Relaxed structures from a DFT study of gaseous TeMe(SiH3); name: methyl(silyl)tellurium

They can include metastable forms and fragments. An ion may have rearranged or come apart. Learned potentials proposed many of the starting structures.

The neutral form of TeMe(SiH3) (1 C, 6 H, 1 Si and 1 Te atoms, singlet), relaxed in ωB97X-D3(BJ):
9
pbc="F F F"
Te 0.141 -1.578 0.208
C -0.256 -0.504 -1.6
H -1.188 0.048 -1.504
H -0.347 -1.24 -2.397
H 0.57 0.17 -1.817
Si 0.251 0.469 1.565
H -1.025 1.22 1.492
H 1.341 1.357 1.092
H 0.512 0.057 2.963

The cation of TeMe(SiH3) (1 C, 6 H, 1 Si and 1 Te atoms, charge +1, doublet), relaxed in ωB97X-D3(BJ):
9
pbc="F F F"
Te 0.276 -1.498 0.368
C -0.258 -0.713 -1.52
H -1.223 -0.215 -1.419
H -0.317 -1.539 -2.225
H 0.507 0.004 -1.819
Si 0.258 0.76 1.546
H -1.128 1.219 1.344
H 1.263 1.527 0.788
H 0.621 0.455 2.938

The anion of TeMe(SiH3) (1 C, 6 H, 1 Si and 1 Te atoms, charge -1, doublet), relaxed in ωB97X-D3(BJ):
9
pbc="F F F"
Te 0.426 -2.152 0.789
C -0.326 0.004 -1.943
H -1.103 0.448 -1.336
H -0.528 -0.919 -2.468
H 0.698 0.314 -1.796
Si 0.245 0.125 1.54
H -1.107 0.752 1.351
H 1.172 1.093 0.863
H 0.524 0.337 3
